Relaxed structures: amorphous Ti90Al10 oxide

A learned potential made each cell by melting and quenching, and DFT then relaxed it at 0 K.

A cell of the glass, with its volume free (Al4O66Ti30), relaxed in r2SCAN+rVV10:
100
Lattice="10.505 0 0 0 10.505 0 0 0 10.505" pbc="T T T"
O 9.678 3.655 -0.001
O 10.391 0.95 0.216
Ti 6.94 6.715 0.349
Ti 10.373 5.476 0.352
Ti 7.759 3.474 0.652
O 1.592 6.661 0.701
O 9.708 7.276 0.686
O 6.179 2.072 0.937
O 1.749 2.329 0.88
O 8.299 5.358 0.852
O 5.287 6.702 1.004
O 8.339 9.762 1.096
Ti 3.477 6.432 1.157
Ti 1.253 0.199 1.284
Ti 10.482 2.701 1.409
O 5.566 10.052 1.446
O 8.548 2.126 1.595
Ti 7.182 0.54 1.657
Ti 4.911 3.36 1.748
O 0.437 9.102 1.679
O 6.44 4.369 1.937
O 0.347 4.506 2.074
O 7.448 7.444 2.129
O 3.406 8.016 2.116
Ti 9.17 8.358 2.217
O 3.616 4.828 2.259
O 2.847 0.331 2.395
Ti 4.217 9.578 2.484
O 0.238 1.212 2.699
Ti 7.714 5.748 2.953
O 4.589 2.229 3.106
O 9.427 6.678 3.301
O 7.065 0.688 3.41
O 8.759 4.262 3.448
Al 2.825 4.469 3.81
Al 10.369 5.235 3.773
O 9.211 9.47 3.78
O 2.106 2.891 3.925
Ti 2.98 1.383 4.097
O 1.587 5.659 4.225
Ti 10.168 0.49 4.289
O 4.559 10.118 4.252
O 6.728 5.856 4.481
Ti 5.951 1.462 4.638
O 6.629 3.09 4.739
O 1.572 0.326 4.846
O 9.333 1.957 4.925
O 4.188 7.323 4.957
O 6.797 8.807 5.052
Ti 8.444 3.457 5.185
O 3.872 4.717 5.25
O 4.124 1.862 5.553
O 9.785 4.815 5.55
Ti 5.39 5.972 5.667
O 1.663 8.12 5.74
Ti 5.085 8.835 5.678
Ti 2.425 6.568 5.76
Ti 8.45 8.96 5.857
O 10.007 10.095 6.042
O 6.829 0.81 6.155
O 9.332 7.44 6.151
Al 1.225 9.726 6.193
Ti 4.348 3.325 6.77
O 5.816 7.308 6.901
O 7.894 3.212 7.017
O 5.701 4.681 7.026
O 1.286 5.661 6.985
O 4.082 9.583 6.995
Ti 9.87 6.004 7.092
O 3.513 6.45 7.372
O 7.832 9.254 7.542
Ti 7.409 1.56 7.707
O 1.622 10.256 7.772
O 5.474 2.244 7.882
O 8.468 5.49 7.948
O 3.154 3.63 7.97
Al 7.082 4.488 8.194
O 9.067 0.959 8.308
Ti 4.937 6.857 8.594
O 1.166 2.099 8.73
Ti 2.044 6.06 8.729
Ti 3.244 9.609 8.684
Ti 0.238 0.572 8.925
O 2.013 7.93 8.89
O 0.102 6.399 9.084
O 6.288 5.722 9.317
O 4.554 8.448 9.294
O 9.96 9.212 9.33
Ti 8.103 9.582 9.282
O 6.791 0.528 9.38
O 3.858 0.727 9.429
O 7.166 3.194 9.437
Ti 5.311 1.728 9.673
Ti 2.356 3.011 9.704
O 3.652 5.97 9.792
O 7.207 8.137 9.833
O 1.474 4.556 9.891
Ti 0.723 8.189 10.319
O 1.896 9.866 10.283
O 4.213 3.142 10.495

A cell of the glass, with its volume free (Al4O66Ti30), relaxed in r2SCAN+rVV10:
100
Lattice="10.3566 0 0 0 10.3566 0 0 0 10.3566" pbc="T T T"
Ti 5.888 4.308 0.001
Ti 0.771 1.504 0.216
O 0.035 3.201 0.222
O 4.115 4.856 0.419
Ti 8.503 9.313 0.57
O 5.996 2.682 0.76
O 6.297 6.018 0.811
Ti 1.522 8.561 0.793
O 1.818 10.265 0.775
O 7.997 4.263 0.9
O 4.487 10.023 0.935
O 9.767 0.495 0.964
Ti 2.76 3.79 1.29
O 7.279 0.283 1.364
O 1.918 5.213 1.917
O 2.988 7.989 2.107
O 1.566 2.317 2.218
O 0.606 7.624 2.283
O 8.732 2.402 2.443
O 4.062 3.249 2.456
O 5.82 8.236 2.546
O 8.589 8.889 2.464
Ti 4.223 9.317 2.531
Ti 6.084 6.378 2.588
Ti 8.938 0.747 2.709
Al 8.127 4.013 2.727
O 9.308 5.329 3.132
O 4.463 5.916 3.101
O 6.491 4.559 3.187
Ti 2.301 6.515 3.239
Ti 9.609 7.274 3.422
O 3.09 0.233 3.514
O 0.13 0.515 3.842
Ti 1.771 1.493 3.775
O 5.468 10.154 3.817
Ti 4.729 4.063 3.882
O 7.512 7.042 3.876
Ti 7.039 9.114 3.852
O 7.937 0.406 4.313
O 2.827 4.809 4.274
O 0.732 6.379 4.48
Al 4.499 1.063 4.636
O 5.814 2.335 4.601
O 8.501 3.473 4.594
O 3.213 2.366 4.723
O 3.079 7.437 4.666
Ti 9.908 4.683 4.856
O 9.316 8.414 4.873
O 0.812 3.344 5.386
Ti 7.429 2.225 5.573
Ti 10.063 10.007 5.631
O 6.772 8.694 5.694
Ti 2.715 3.927 5.827
Ti 7.642 6.889 5.853
O 1.199 8.925 5.856
O 4.541 4.117 6.014
O 9.071 5.705 6.038
O 1.328 0.832 6.087
O 6.237 5.964 6.137
Ti 2.037 7.277 6.117
O 4.172 0.297 6.189
O 9.308 1.653 6.482
O 7.044 3.437 6.804
O 2.011 5.437 6.757
Ti 2.702 9.941 6.826
O 7.05 0.82 6.99
Ti 0.605 2.299 7.13
O 3.167 8.182 7.208
O 9.121 9.644 7.25
Ti 5.747 4.588 7.377
Ti 7.063 9.435 7.379
O 2.504 2.712 7.465
O 0.468 7.202 7.706
O 7.769 7.48 7.763
O 10.264 3.824 7.974
Al 8.765 0.979 8.15
Ti 0.851 5.408 8.288
O 4.827 6.016 8.492
O 5.699 8.767 8.46
O 2.93 0.134 8.591
O 4.958 3.384 8.717
O 0.185 1.241 8.754
Ti 3.686 2.019 8.776
Ti 9.407 7.518 8.795
O 7.022 5.038 8.953
O 8.031 2.322 9.249
O 5.184 0.809 9.252
Ti 6.296 7.016 9.342
O 7.859 10.201 9.287
O 9.626 5.822 9.423
O 2.084 5.367 9.501
Ti 4.237 9.351 9.588
Ti 8.932 3.962 9.789
Al 3.563 6.347 9.771
O 2.597 7.976 9.805
O 10.172 8.593 10.13
O 2.646 2.405 10.197
O 7.824 7.779 10.238
Ti 6.694 1.263 10.255
O 4.815 7.645 10.318

A cell of the glass, with its volume free (Al4O66Ti30), relaxed in r2SCAN+rVV10:
100
Lattice="10.4621 0 0 0 10.4621 0 0 0 10.4621" pbc="T T T"
O 7.797 9.836 0.052
Ti 6.391 0.664 0.178
O 4.042 5.634 0.211
Ti 0.861 7.547 0.194
O 2.852 2.816 0.324
O 9.059 4.436 0.326
O 2.822 0.063 0.404
Ti 5.923 6.675 0.37
O 7.535 7.277 0.384
Ti 4.605 3.672 0.512
O 6.337 4.625 0.595
Ti 9.511 10.117 0.945
O 5.207 2.044 1.125
O 0.964 4.387 1.393
O 1.113 1.553 1.514
O 2.133 6.897 1.541
O 0.704 9.278 1.542
O 10.111 6.622 1.729
O 5.615 10.236 1.787
Ti 2.047 3.073 2.037
O 3.746 4.167 2.237
Ti 9.218 4.957 2.22
Ti 3.641 6.014 2.186
O 5.196 7.061 2.244
Ti 1.983 10.393 2.339
O 8.848 0.335 2.529
O 9.414 3.202 2.703
Ti 5.259 1.475 2.936
O 3.243 1.454 3.042
O 6.918 2.267 3.022
Ti 5.082 8.967 3.04
O 3.21 9.151 2.969
O 7.787 5.667 3.07
Ti 0.933 6.585 3.08
Ti 8.551 1.857 3.536
O 6.883 8.415 3.696
O 0.828 0.248 3.844
O 2.698 6.21 3.826
O 1.697 3.273 3.942
O 10.387 5.254 3.925
O 5.529 0.029 4.17
Ti 6.705 6.606 4.169
O 0.864 7.953 4.194
O 5.281 5.426 4.263
O 4.846 2.686 4.424
O 4.614 8.005 4.785
Ti 3.067 2.246 4.918
Ti 0.31 3.801 5.105
Ti 2.886 7.784 5.054
Ti 0.261 9.531 5.065
Ti 7.105 9.817 5.084
O 7.786 1.049 5.223
O 9.26 2.905 5.261
O 8.867 9.017 5.335
Ti 5.211 4.184 5.535
O 2.045 9.364 5.79
O 7.038 4.173 5.911
O 7.509 6.794 5.862
O 3.663 0.887 6.042
O 1.441 2.192 6.212
O 3.432 3.662 6.181
O 0.105 0.111 6.622
Ti 7.706 2.523 6.643
O 2.635 6.905 6.616
O 6.217 9.629 6.641
O 0.675 4.708 6.679
Al 8.734 7.9 6.784
O 10.45 7.461 6.874
O 6.028 1.953 7.035
O 5.14 5.428 6.986
Ti 2.042 0.324 7.061
Ti 5.06 0.385 7.345
Ti 7.01 5.658 7.508
Ti 2.089 3.309 7.643
Ti 1.175 6.331 7.552
O 8.841 1.754 7.835
O 3.544 9.709 7.86
O 8.572 9.319 8.007
O 8.18 6.949 8.24
Ti 9.702 0.271 8.314
O 7.641 4.137 8.327
O 2.823 1.812 8.357
O 2.518 5.014 8.373
O 1.187 0.096 8.732
Ti 4.294 5.328 8.699
O 5.919 6.317 8.974
O 4.77 3.686 9.105
O 5.321 0.276 9.226
O 0.794 3.113 9.178
O 0.487 6.072 9.477
Al 8.223 8.264 9.529
O 2.187 8.068 9.557
Ti 3.608 9.298 9.693
Ti 1.611 1.465 10.053
Al 7.582 3.786 10.079
O 9.863 8.563 10.128
O 10.031 0.891 10.197
Al 0.267 4.462 10.2
O 7.384 2.065 10.256
O 4.869 8.25 10.352

A cell of the glass, with its volume free (Al4O68Ti31), relaxed in r2SCAN+rVV10:
103
Lattice="10.4069 0 0 0 10.4069 0 0 0 10.4069" pbc="T T T"
O 4.1 2.467 0.015
O 0.373 9.924 0.036
O 10.236 2.051 0.09
O 1.862 7.435 0.271
O 9.486 7.901 0.305
Ti 1.704 5.419 0.391
Ti 8.686 6.047 0.534
Al 3.817 0.771 0.6
O 5.72 4.889 0.663
Ti 8.621 2.939 0.926
O 0.029 5.669 0.927
O 8.304 0.551 0.976
O 5.596 0.841 1
Ti 5.596 2.998 1.108
O 1.819 3.535 1.245
Al 0.885 1.97 1.593
Ti 9.807 9.471 1.605
O 2.474 0.938 1.703
Ti 5.615 6.515 1.706
O 7.339 7.011 1.721
O 8.237 4.637 1.914
O 2.643 5.733 1.978
O 7.106 2.461 2.068
O 9.85 2.897 2.396
O 4.338 7.822 2.418
O 0.238 0.42 2.508
Ti 2.289 7.623 2.517
Ti 7.074 0.539 2.552
O 0.501 8.153 2.557
O 8.134 9.218 2.576
O 4.729 3.213 2.665
Ti 2.073 4.11 3.106
O 5.656 5.66 3.283
O 5.508 10.359 3.418
Al 1.774 0.486 3.479
Ti 9.095 4.24 3.509
O 2.791 9.424 3.534
O 1.713 2.327 3.736
O 0.528 4.897 3.695
Ti 7.942 7.758 3.666
O 8.914 6.182 3.762
O 7.999 1.056 3.914
Ti 4.575 8.944 3.873
O 2.095 6.881 4.123
Ti 5.403 4.119 4.169
O 7.247 3.676 4.432
O 3.325 4.463 4.382
Ti 0.234 6.875 4.521
O 6.362 7.99 4.487
O 9.366 8.406 4.771
O 9.521 2.95 5.066
O 0.935 0.398 5.187
Ti 7.781 2.106 5.407
O 4.168 8.082 5.544
O 4.823 2.873 5.582
Ti 0.609 2.166 5.724
O 6.371 0.767 5.948
O 5.031 5.404 5.851
O 1.16 8.247 5.909
O 10.316 6.078 6.059
O 8.816 0.393 6.154
Ti 3.516 4.287 6.224
Ti 5.834 7.084 6.233
Ti 10.144 9.47 6.198
O 1.593 3.677 6.286
O 7.512 6.472 6.37
Ti 2.717 7.558 6.518
O 3.541 0.524 6.943
Ti 4.951 1.569 6.966
O 2.54 5.783 7.008
O 7.629 2.637 7.184
O 6.15 8.789 7.284
Ti 7.399 10.196 7.285
O 8.897 8.607 7.381
O 0.109 1.905 7.46
Ti 0.649 4.941 7.467
Ti 8.798 6.705 7.645
O 9.235 4.698 7.659
O 3.761 3.103 7.784
O 4.948 6.858 7.945
O 3.042 8.484 8.024
O 0.817 9.773 8.054
Al 2.625 10.236 8.316
O 5.988 0.835 8.362
O 6.06 4.49 8.375
Ti 7.697 3.815 8.526
O 0.288 6.745 8.458
O 8.533 0.438 8.788
Ti 10.366 0.925 9.017
Ti 5.035 8.556 8.991
O 1.21 4.222 9.105
O 2.042 1.369 9.161
O 7.91 6.443 9.2
Ti 2.735 3.077 9.288
Ti 5.004 5.602 9.359
Ti 0.572 8.184 9.624
O 3.373 4.996 9.73
O 3.813 9.95 9.729
O 6.534 9.207 9.82
Ti 7.002 0.544 10.013
O 7.12 2.574 9.989
O 8.801 4.286 10.06
O 4.991 7.233 10.356
